Relaxed structures from a DFT study of atomic Br adsorbed on TiN(111), with a full layer of NH in the places of the next N

They can include metastable forms and reference structures, such as a clean host or a free molecule. Learned potentials proposed many of the starting structures, and made any amorphous part.

A slab (BrH12N48O12Ti48), relaxed in r2SCAN+rVV10 with the first 48 atoms held:
121
Lattice="10.3475 0 0 -5.1737 8.9612 0 0 0 27" pbc="T T F"
O 1.725 0 5
O 6.898 0 5
O -0.862 1.494 5
O 4.311 1.494 5
O 1.725 2.987 5
O 6.898 2.987 5
O -0.862 4.481 5
O 4.311 4.481 5
O -3.449 5.974 5
O 1.725 5.974 5
O -0.862 7.468 5
O 4.311 7.468 5
Ti 3.449 0 5.95
Ti 8.623 0 5.95
Ti 0.862 1.494 5.95
Ti 6.036 1.494 5.95
Ti -1.725 2.987 5.95
Ti 3.449 2.987 5.95
Ti 0.862 4.481 5.95
Ti 6.036 4.481 5.95
Ti -1.725 5.974 5.95
Ti 3.449 5.974 5.95
Ti -4.311 7.468 5.95
Ti 0.862 7.468 5.95
N 0 0 7.17
N 5.174 0 7.17
N 2.587 1.494 7.17
N 7.761 1.494 7.17
N 0 2.987 7.17
N 5.174 2.987 7.17
N -2.587 4.481 7.17
N 2.587 4.481 7.17
N 0 5.974 7.17
N 5.174 5.974 7.17
N -2.587 7.468 7.17
N 2.587 7.468 7.17
Ti 1.725 0 8.389
Ti 6.898 0 8.389
Ti -0.862 1.494 8.389
Ti 4.311 1.494 8.389
Ti 1.725 2.987 8.389
Ti 6.898 2.987 8.389
Ti -0.862 4.481 8.389
Ti 4.311 4.481 8.389
Ti -3.449 5.974 8.389
Ti 1.725 5.974 8.389
Ti -0.862 7.468 8.389
Ti 4.311 7.468 8.389
N 3.451 0.003 9.608
N 8.621 0.001 9.608
N 0.864 1.497 9.608
N 6.036 1.494 9.613
N -1.724 2.986 9.613
N 3.45 2.989 9.613
N 0.862 4.481 9.613
N 6.037 4.479 9.609
N -1.723 5.973 9.608
N 3.447 5.975 9.609
N -4.311 7.468 9.605
N 0.861 7.468 9.613
Ti -0.002 0.007 10.815
Ti 5.17 0.005 10.835
Ti 2.589 1.498 10.829
Ti 7.761 1.49 10.835
Ti 0.005 2.986 10.835
Ti 5.179 2.991 10.835
Ti -2.584 4.479 10.831
Ti 2.587 4.487 10.835
Ti -0.004 5.973 10.835
Ti 5.172 5.971 10.814
Ti -2.58 7.47 10.815
Ti 2.584 7.47 10.831
N 1.727 0.004 12.031
N -3.447 5.972 12.032
N 4.308 7.468 12.032
N 6.901 0 12.055
N -0.862 1.495 12.053
N 4.31 1.492 12.055
N 1.724 2.986 12.055
N 6.897 2.99 12.055
N -0.864 4.484 12.055
N 4.311 4.481 12.052
N 1.728 5.975 12.055
N -0.862 7.469 12.053
Ti -4.309 7.473 13.236
Ti 8.642 0.011 13.305
Ti 0.851 1.488 13.304
Ti 6.039 1.498 13.3
Ti -1.732 3.009 13.297
Ti 3.442 2.975 13.297
Ti 0.864 4.486 13.3
Ti 6.025 4.497 13.305
Ti -1.725 5.997 13.305
Ti 3.468 5.973 13.305
Ti 0.884 7.473 13.297
Ti -1.725 8.949 13.304
N 5.178 5.981 14.329
N -2.594 7.469 14.329
N -5.17 8.956 14.329
N 5.178 0 14.352
N 2.58 1.483 14.356
N 7.76 1.499 14.353
N -0.003 2.991 14.352
N 5.171 2.986 14.352
N -2.593 4.494 14.357
N 2.587 4.478 14.352
N 0.005 5.977 14.353
N 2.601 7.469 14.357
H 5.302 6.197 15.339
H -2.85 7.466 15.338
H 5.304 8.732 15.337
H 2.534 1.403 15.369
H 7.791 1.472 15.367
H -0.003 2.944 15.367
H 5.17 3.021 15.367
H 2.618 4.495 15.367
H 7.708 4.564 15.37
H -0.034 5.99 15.367
H 2.685 7.464 15.371
H -0.036 8.937 15.367
Br 6.032 7.462 17.15

A slab (BrH12N48O12Ti48), relaxed in rev-vdW-DF2 with the first 48 atoms held:
121
Lattice="10.362 0 0 -5.181 8.9737 0 0 0 27.0378" pbc="T T F"
O 1.727 0 5.007
O 6.908 0 5.007
O -0.863 1.496 5.007
O 4.317 1.496 5.007
O 1.727 2.991 5.007
O 6.908 2.991 5.007
O -0.863 4.487 5.007
O 4.317 4.487 5.007
O -3.454 5.982 5.007
O 1.727 5.982 5.007
O -0.863 7.479 5.007
O 4.317 7.479 5.007
Ti 3.454 0 5.958
Ti 8.635 0 5.958
Ti 0.863 1.496 5.958
Ti 6.045 1.496 5.958
Ti -1.727 2.991 5.958
Ti 3.454 2.991 5.958
Ti 0.863 4.487 5.958
Ti 6.045 4.487 5.958
Ti -1.727 5.982 5.958
Ti 3.454 5.982 5.958
Ti -4.317 7.479 5.958
Ti 0.863 7.479 5.958
N 0 0 7.18
N 5.181 0 7.18
N 2.591 1.496 7.18
N 7.772 1.496 7.18
N 0 2.991 7.18
N 5.181 2.991 7.18
N -2.591 4.487 7.18
N 2.591 4.487 7.18
N 0 5.982 7.18
N 5.181 5.982 7.18
N -2.591 7.479 7.18
N 2.591 7.479 7.18
Ti 1.727 0 8.401
Ti 6.908 0 8.401
Ti -0.863 1.496 8.401
Ti 4.317 1.496 8.401
Ti 1.727 2.991 8.401
Ti 6.908 2.991 8.401
Ti -0.863 4.487 8.401
Ti 4.317 4.487 8.401
Ti -3.454 5.982 8.401
Ti 1.727 5.982 8.401
Ti -0.863 7.479 8.401
Ti 4.317 7.479 8.401
N 3.456 0.001 9.619
N 8.632 0.001 9.623
N 0.863 1.498 9.619
N 6.045 1.498 9.625
N -1.728 2.991 9.625
N 3.456 2.996 9.622
N 0.865 4.488 9.625
N 6.046 4.487 9.625
N -1.725 5.98 9.623
N 3.453 5.984 9.625
N -4.318 7.478 9.619
N 0.864 7.478 9.625
Ti 5.18 0.002 10.842
Ti 10.358 0.002 10.832
Ti 2.594 1.502 10.832
Ti 0.002 2.991 10.842
Ti 5.183 5.987 10.841
Ti -2.587 7.476 10.832
Ti 7.769 1.496 10.853
Ti 5.183 2.997 10.852
Ti -2.586 4.486 10.853
Ti 2.594 4.492 10.852
Ti 0.002 5.981 10.853
Ti 2.588 7.481 10.853
N 1.727 0.001 12.035
N 6.913 0.001 12.073
N -0.864 1.496 12.062
N 4.318 1.499 12.062
N 1.729 2.993 12.062
N 6.909 2.992 12.074
N -0.865 4.492 12.073
N 4.316 4.484 12.073
N -3.452 5.983 12.062
N 1.727 5.984 12.074
N -0.863 7.478 12.062
N 4.317 7.48 12.062
Ti 3.456 0.005 13.282
Ti 8.668 0.004 13.331
Ti 0.866 1.499 13.282
Ti 6.057 1.494 13.314
Ti -1.723 3.007 13.313
Ti 3.441 2.969 13.33
Ti 0.855 4.497 13.313
Ti 6.037 4.486 13.313
Ti -1.74 6.013 13.332
Ti 3.457 5.975 13.313
Ti -4.315 7.483 13.282
Ti 0.875 7.489 13.313
N 0.017 0.001 14.359
N 5.181 0.001 14.373
N 2.583 1.482 14.359
N 7.778 1.499 14.382
N 0.001 2.992 14.373
N 5.18 2.986 14.382
N -2.595 4.493 14.382
N 2.587 4.483 14.382
N -0.001 5.99 14.382
N 5.182 5.984 14.373
N -2.598 7.493 14.359
N 2.598 7.478 14.382
H 2.46 1.269 15.38
H 7.804 1.478 15.406
H 0.054 2.89 15.393
H 5.149 2.963 15.406
H 2.581 4.445 15.406
H -2.601 4.518 15.406
H -0.031 6.003 15.406
H 5.233 6.073 15.394
H 2.622 7.485 15.406
H -2.723 7.699 15.382
H -4.923 8.969 15.382
H -0.115 8.97 15.393
Br -3.453 8.973 17.186

A slab (BrH12N48O12Ti48), relaxed in vdW-DF2 with the first 48 atoms held:
121
Lattice="10.6041 0 0 -5.3021 9.1834 0 0 0 27.6696" pbc="T T F"
O 1.768 0 5.124
O 7.069 0 5.124
O -0.883 1.531 5.124
O 4.418 1.531 5.124
O 1.768 3.061 5.124
O 7.069 3.061 5.124
O -0.883 4.592 5.124
O 4.418 4.592 5.124
O -3.535 6.122 5.124
O 1.768 6.122 5.124
O -0.883 7.653 5.124
O 4.418 7.653 5.124
Ti 3.534 0 6.098
Ti 8.837 0 6.098
Ti 0.883 1.531 6.098
Ti 6.186 1.531 6.098
Ti -1.768 3.061 6.098
Ti 3.534 3.061 6.098
Ti 0.883 4.592 6.098
Ti 6.186 4.592 6.098
Ti -1.768 6.122 6.098
Ti 3.534 6.122 6.098
Ti -4.418 7.653 6.098
Ti 0.883 7.653 6.098
N 0 0 7.348
N 5.302 0 7.348
N 2.651 1.531 7.348
N 7.953 1.531 7.348
N 0 3.061 7.348
N 5.302 3.061 7.348
N -2.651 4.592 7.348
N 2.651 4.592 7.348
N 0 6.122 7.348
N 5.302 6.122 7.348
N -2.651 7.653 7.348
N 2.651 7.653 7.348
Ti 1.768 0 8.597
Ti 7.069 0 8.597
Ti -0.883 1.531 8.597
Ti 4.418 1.531 8.597
Ti 1.768 3.061 8.597
Ti 7.069 3.061 8.597
Ti -0.883 4.592 8.597
Ti 4.418 4.592 8.597
Ti -3.535 6.122 8.597
Ti 1.768 6.122 8.597
Ti -0.883 7.653 8.597
Ti 4.418 7.653 8.597
N 3.536 0.001 9.843
N 8.834 0.001 9.847
N 0.883 1.532 9.843
N 6.186 1.532 9.85
N -1.768 3.061 9.85
N 3.537 3.065 9.847
N 0.885 4.593 9.85
N 6.187 4.592 9.85
N -1.765 6.12 9.847
N 3.534 6.124 9.85
N -4.419 7.652 9.843
N 0.884 7.652 9.85
Ti 5.299 0.002 11.092
Ti 10.6 0.002 11.084
Ti 2.654 1.537 11.084
Ti 7.949 1.53 11.107
Ti 0.003 3.059 11.093
Ti 5.303 3.067 11.107
Ti -2.646 4.591 11.107
Ti 2.655 4.596 11.107
Ti 0.001 6.119 11.107
Ti 5.305 6.127 11.092
Ti -2.647 7.65 11.084
Ti 2.648 7.657 11.108
N 1.768 0 12.313
N -0.884 1.53 12.341
N 4.418 1.533 12.341
N 1.769 3.062 12.341
N -3.533 6.122 12.341
N -0.884 7.652 12.341
N 4.418 7.654 12.341
N 7.072 0.001 12.352
N 7.07 3.062 12.353
N -0.885 4.595 12.352
N 4.417 4.59 12.351
N 1.768 6.123 12.353
Ti 3.538 0.005 13.598
Ti 0.886 1.536 13.599
Ti 6.2 1.528 13.63
Ti 3.521 3.038 13.65
Ti -1.764 3.079 13.63
Ti 0.874 4.603 13.63
Ti 6.176 4.59 13.63
Ti 3.537 6.113 13.63
Ti -4.417 7.656 13.598
Ti 0.897 7.665 13.63
Ti 8.871 0.004 13.651
Ti -1.781 6.155 13.652
N 0.017 0 14.671
N 5.3 0.001 14.686
N 2.643 1.517 14.671
N 7.96 1.533 14.696
N 0.002 3.06 14.686
N 5.3 3.056 14.696
N -2.655 4.598 14.696
N 2.647 4.587 14.696
N -0.002 6.129 14.696
N 5.304 6.125 14.686
N -2.659 7.667 14.671
N 2.658 7.653 14.696
H 2.544 1.345 15.69
H 7.981 1.52 15.717
H 0.045 2.978 15.703
H 5.278 3.038 15.716
H -2.661 4.618 15.716
H 2.642 4.559 15.716
H -0.023 6.141 15.716
H 5.347 6.201 15.703
H 2.678 7.658 15.716
H -2.761 7.835 15.691
H -5.089 9.18 15.691
H -0.095 9.181 15.703
Br -3.536 9.179 17.595
